Relaxed structures from a DFT study of N on O's site in amorphous In-Ga-Zn oxide (In:Ga:Zn = 1:2:1)

They can include metastable forms and reference structures, such as a clean host or a free molecule. Learned potentials proposed many of the starting structures, and made any amorphous part.

A periodic cell (Ga36In18NO98Zn18, charge -1), relaxed in HSE06:
171
Lattice="13.0268 0 0 0 13.0268 0 0 0 13.0268" pbc="T T T"
Ga 3.35 8.207 0.035
O 12.837 3.826 0.107
O 8.497 12.937 0.114
Ga 1.287 2.663 0.153
Ga 10.387 8.094 0.321
O 8.157 5.392 0.458
O 4.851 9.09 0.515
O 7.034 2.564 0.593
O 10.207 9.942 0.637
Ga 8.626 1.588 0.698
O 12.367 8.456 0.781
Ga 11.99 10.325 0.767
Ga 11.311 3.137 0.933
O 0.307 11.66 0.895
Zn 8.796 11.259 1.056
O 2.269 4.232 1.244
Ga 1.429 5.873 1.161
Ga 0.093 0.462 1.344
O 1.76 1.323 1.355
O 4.297 2.349 1.46
O 2.884 7.064 1.502
O 7.338 9.915 1.561
O 11.729 1.62 1.863
O 9.679 7.333 1.914
O 10.636 4.519 2.005
Ga 9.11 5.546 1.988
Ga 3.711 3.959 2.325
Zn 5.643 8.956 2.278
In 3.433 0.482 2.428
O 5.463 4.538 2.377
O 8.505 1.701 2.547
O 0.25 6.141 2.495
Ga 8.378 8.6 2.52
In 6.375 2.309 2.589
O 6.902 7.479 2.558
O 2.978 11.518 2.729
O 5.553 0.314 2.845
Zn 12.679 8.109 2.759
O 12.012 10.195 2.76
O 9.631 11.926 2.763
In 0.93 11.057 3.003
Ga 6.42 5.857 3.223
Ga 2.717 7.844 3.164
O 1.344 9.009 3.204
O 0.329 0.071 3.392
O 8.109 5.113 3.536
O 4.224 8.777 3.49
In 11.75 5.266 3.648
Ga 9.187 0.414 3.666
Ga 10.484 10.589 3.72
Zn 12.07 1.607 3.762
O 9.216 9.306 3.944
O 3.166 3.942 4.138
O 12.543 3.41 4.249
O 3.168 0.939 4.404
Ga 6.031 12.566 4.432
O 12.113 7.254 4.539
In 3.494 10.373 4.539
O 6.032 2.641 4.614
O 10.645 0.743 4.734
O 5.541 6.293 4.731
O 2.396 6.853 4.695
O 7.754 0.155 4.8
O 5.529 10.867 4.806
Zn 1.325 3.764 4.878
Zn 4.191 2.379 5.125
Zn 3.785 5.54 5.091
O 1.622 11.133 5.123
In 1.44 0.226 5.304
Ga 8.662 4.63 5.349
N 10.457 5.12 5.41
O 11.153 10.981 5.429
Ga 0.702 7.039 5.472
O 8.534 2.841 5.72
Ga 7.113 1.653 5.821
O 1.14 2.192 6.004
Zn 10.712 6.954 6.001
O 5.623 0.353 6.099
Zn 11.686 3.719 6.109
O 0.644 5.259 6.073
Ga 11.198 13.015 6.333
O 3.743 9.231 6.406
Ga 6.116 6.452 6.46
O 0.532 8.476 6.575
In 6.016 9.93 6.61
O 7.558 5.375 6.746
In 0.232 10.501 6.651
O 12.958 12.605 6.743
O 9.579 8.222 6.914
In 9.905 10.227 6.907
O 4.412 5.769 6.993
O 7.842 10.852 7.019
O 11.21 1.796 7.115
O 4.049 2.382 7.106
Zn 3.28 7.4 7.227
O 2.674 0.185 7.371
Zn 9.344 2.34 7.411
O 6.282 8.03 7.359
Ga 4.476 0.537 7.472
Ga 2.162 2.136 7.499
O 10.028 12.277 7.59
O 7.69 1.177 7.662
Ga 8.213 12.44 7.909
O 12.316 3.972 8.028
Ga 0.859 5.045 8.001
O 1.669 6.707 8.123
Ga 3.385 9.914 8.137
O 2.251 3.83 8.211
Zn 4.313 4.194 8.236
O 11.461 6.784 8.24
O 11.801 9.928 8.167
O 4.966 10.88 8.192
O 1.732 10.625 8.284
Zn 13.012 8.057 8.449
Ga 12.302 2.179 8.569
O 9.296 3.709 8.73
Ga 9.94 7.767 8.658
O 0.982 1.601 8.918
O 6.044 3.503 8.916
Zn 10.81 5.034 8.858
In 7.543 4.953 8.956
O 3.71 8.305 9.042
In 1.507 12.554 9.038
O 4.966 0.418 9.225
Zn 5.67 7.969 9.305
O 8.948 6.488 9.491
O 7.727 12.103 9.636
O 9.781 9.293 9.746
Zn 6.113 11.041 9.739
In 6.522 1.713 9.758
O 3.601 5.061 9.972
O 6.196 6.259 10.023
O 11.379 1.836 10.107
O 0.784 5.076 10.083
In 11.471 10.666 10.1
In 2.275 6.861 10.161
O 12.899 12.217 10.198
Zn 2.169 3.722 10.252
O 0.523 8.005 10.347
O 6.617 9.218 10.483
In 9.651 2.883 10.749
O 8.232 1.37 10.811
O 10.78 4.645 10.802
O 2.536 12.36 10.91
Ga 8.421 9.219 10.97
Ga 4.257 12.949 10.967
O 7.974 4.275 11.114
Ga 4.867 5.674 11.108
O 10.477 12.294 11.107
Ga 11.954 0.447 11.174
Ga 8.628 12.548 11.285
O 5.303 11.564 11.464
O 5.073 1.467 11.568
In 9.196 6.024 11.568
In 12.504 5.382 11.66
O 3.769 7.061 11.689
O 2.59 2.815 11.892
O 12.521 10.123 11.864
O 8.157 10.77 11.943
Zn 1.332 11.173 12
O 8.746 7.969 12.246
Ga 0.383 8.392 12.171
O 11.045 6.75 12.279
O 5.263 4.355 12.365
O 12.96 1.105 12.546
O 0.997 6.543 12.537
Ga 4.318 2.731 12.615
O 1.982 9.322 12.562
In 6.267 10.141 12.589
Ga 7.082 4.136 12.728
O 9.92 2.605 12.886
